Relaxed structures from a DFT study of one Cd atom on free-standing graphene with a divacancy

They can include metastable forms and reference structures, such as a clean host or a free molecule. Learned potentials proposed many of the starting structures, and made any amorphous part.

A slab (C70Cd), relaxed in r2SCAN+rVV10:
71
Lattice="14.7285 0 0 -7.3642 12.7552 0 0 0 14" pbc="T T F"
C 1.693 1.489 5.648
C 6.921 10.544 5.646
C 1.769 0.028 5.684
C 4.29 0.303 5.705
C 6.744 0.349 5.722
C 9.189 0.385 5.729
C 11.632 0.45 5.723
C -0.863 1.548 5.695
C 4.234 1.712 5.685
C 6.7 1.772 5.715
C 9.136 1.8 5.733
C 11.535 1.843 5.732
C 0.44 2.212 5.652
C 2.955 2.326 5.659
C 5.463 2.464 5.693
C 7.914 2.502 5.722
C 10.341 2.532 5.735
C 12.79 2.456 5.719
C 0.534 3.724 5.662
C 2.999 3.788 5.652
C -1.885 3.869 5.713
C 5.474 3.887 5.678
C 7.924 3.928 5.711
C 10.372 3.942 5.728
C -0.637 4.525 5.688
C 1.779 4.493 5.654
C 4.238 4.569 5.659
C 6.704 4.633 5.688
C 9.154 4.65 5.716
C 11.624 4.604 5.72
C -3.073 6.016 5.713
C -0.6 5.964 5.692
C 1.835 5.956 5.661
C 4.288 6.027 5.654
C 6.734 6.07 5.674
C 9.18 6.066 5.704
C -1.819 6.69 5.707
C 0.627 6.686 5.679
C 3.073 6.729 5.656
C 10.434 6.739 5.709
C 5.526 6.8 5.657
C 7.961 6.792 5.685
C -1.793 8.106 5.711
C 0.658 8.123 5.69
C -4.263 8.152 5.707
C 3.123 8.187 5.662
C 7.998 8.231 5.677
C 5.582 8.263 5.65
C -3.011 8.813 5.714
C -0.563 8.828 5.708
C 1.887 8.868 5.682
C 9.246 8.887 5.697
C 4.362 8.968 5.654
C 6.827 9.032 5.655
C -2.98 10.224 5.717
C -5.429 10.3 5.699
C -0.553 10.254 5.717
C 1.898 10.292 5.698
C 4.406 10.43 5.665
C -4.174 10.913 5.709
C -1.775 10.956 5.721
C 0.661 10.984 5.716
C 3.127 11.044 5.695
C 8.224 11.208 5.682
C 5.668 11.267 5.653
C -4.271 12.306 5.703
C -1.828 12.371 5.718
C 0.617 12.407 5.725
C 3.071 12.453 5.72
C 5.591 12.727 5.697
Cd -7.352 12.747 8.354

A slab (C70Cd), relaxed in r2SCAN+rVV10:
71
Lattice="14.7285 0 0 -7.3642 12.7552 0 0 0 14" pbc="T T F"
C 5.545 3.895 6.624
C 4.316 4.617 6.579
C 6.775 4.592 6.644
C 1.838 6.047 6.579
C 4.297 6.024 6.552
C 3.067 6.734 6.552
C 5.524 6.71 6.616
C 0.599 6.751 6.625
C 3.047 8.141 6.616
C 0.587 8.165 6.645
C 6.774 1.771 6.747
C 5.552 2.487 6.702
C 3.095 3.938 6.651
C 8.001 3.884 6.721
C 1.861 4.651 6.651
C 6.763 6.006 6.653
C -0.624 6.054 6.702
C 7.985 6.703 6.744
C -1.855 6.753 6.747
C 5.5 8.104 6.727
C 4.266 8.817 6.727
C -0.639 8.872 6.722
C 1.817 8.861 6.654
C 1.81 10.268 6.745
C 6.754 0.357 6.789
C 4.322 1.793 6.794
C 3.122 2.539 6.799
C 8.006 2.468 6.764
C 0.636 3.974 6.799
C -0.61 4.641 6.794
C 9.229 4.587 6.769
C 11.67 4.609 6.842
C -3.07 6.029 6.789
C 9.216 6.003 6.766
C 10.431 6.727 6.801
C -1.868 8.169 6.764
C -0.645 10.288 6.769
C 0.588 10.984 6.767
C -1.845 12.412 6.843
C 0.608 12.399 6.802
C 9.207 0.343 6.866
C 4.303 0.379 6.903
C 9.229 1.755 6.859
C 10.475 2.455 6.928
C -1.826 3.917 6.903
C 10.458 3.883 6.85
C -4.308 8.146 6.866
C 7.971 8.113 6.861
C 6.724 8.779 6.893
C -3.097 8.872 6.859
C 4.239 10.214 6.895
C -3.114 10.3 6.928
C -1.868 11 6.85
C 3.039 10.961 6.863
C 1.916 1.872 7.019
C 0.661 2.596 7.019
C 9.187 8.837 6.954
C 3.057 12.376 6.955
C 11.661 0.307 7.132
C 11.693 1.752 7.079
C 12.929 2.501 7.081
C 6.699 10.155 7.135
C -5.567 10.254 7.131
C 5.442 10.88 7.136
C -4.331 11.004 7.078
C -4.301 12.449 7.081
C 1.938 0.501 7.204
C -0.537 1.93 7.204
C 7.902 10.821 7.301
C 5.418 12.255 7.302
Cd 0 0.003 7.448
